Computed properties of La2Ir2RhHg (C2/m)

This crystal was derived from La2Rh3Zn (R-3m; itself a constructed crystal) by replacing Zn by Hg, then replacing 66.7% of the Rh by Ir in an ordered pattern.

r2SCAN: meta-GGA DFT (our DFT code), gave the structure
HSE06: hybrid DFT (our DFT code), relaxed for itself
PBEsol: plane-wave DFT (our DFT code), relaxed for itself
PET-MAD-S 1.6: machine-learned potential, relaxed for itself

Computing times, on virtual CPUs of a shared Intel Xeon server
Method | k-points | One run
r2SCAN (our DFT code) | 8×8×8 | 3.4 min on 1 CPU
r2SCAN (VASP) | 8×8×8 | not given
PBEsol (our DFT code) | 8×8×8 | 97 s on 1 CPU
OFR2 (VASP) | 8×8×8 | not given
r2SCAN+SOC (our DFT code) | 8×8×8 | 3.9 min on 2 CPUs
HSE06 (our DFT code) | 7×7×7 | 2.9 min on 6 CPUs
HSE12s (our DFT code) | 7×7×7 | 2.3 min on 6 CPUs
PET-MAD-S 1.6 | n/a | under 1 s on 1 CPU
PBEsol+DMFT (w2dynamics) | 8×8×8 | not given
One run is the wall time to compute the 6-atom cell from scratch, at fixed geometry with those k-points, plus any analysis of its bands, orbitals and charges, which differs between methods. DMFT's k-points and times are for primitive cells, which can have fewer atoms, and one run covers its bands and all the iterations of its loop.

HSE06 tends to make a metal's bands too wide and its moments too large, so a GGA is often nearer to measurement. The density of states is a broadened average over interpolated bands, and can be 20% or more from the value at the Fermi level itself.

Property | Method and value
Formation energy (eV/atom) | r2SCAN gives −0.565, HSE06 gives −0.602, PBEsol gives −0.514, PET-MAD-S 1.6 gives −0.573
Volume per atom (Å³) | r2SCAN gives 20.15, HSE06 gives 19.99, PBEsol gives 19.57, PET-MAD-S 1.6 gives 20.17
Bulk modulus (GPa) | PET-MAD-S 1.6 gives 128
Density of states within 0.4 eV of E_F (states/eV per atom) | r2SCAN gives 0.66, HSE06 gives 0.53, PBEsol gives 0.70

It has no band gap in r2SCAN. It has none in HSE06 or HSE12s either. Dynamical mean-field theory (PBEsol+DMFT in w2dynamics; U = 4.5 eV and J = 0.67 eV on Rh d; no 4f states) describes the paramagnet at 600 K. Such results depend on U and J. The paramagnet is a Fermi liquid. It has a mass enhancement of 1.0 and no large unscreened d moment.

At 0 K, PBEsol finds no imaginary vibration at the zone centre.

The crystal is monoclinic (C2/m). Its primitive cell in POSCAR format:
La2Ir2RhHg
1.0
2.818 1.6526 4.3869
-2.818 1.6526 4.3869
0 -3.2458 4.3647
Hg Rh Ir La
1 1 2 2
Direct
0 0 0
0 0 0.5
0.5 0 0
0 0.5 0
0.3763 0.3763 0.375
0.6237 0.6237 0.625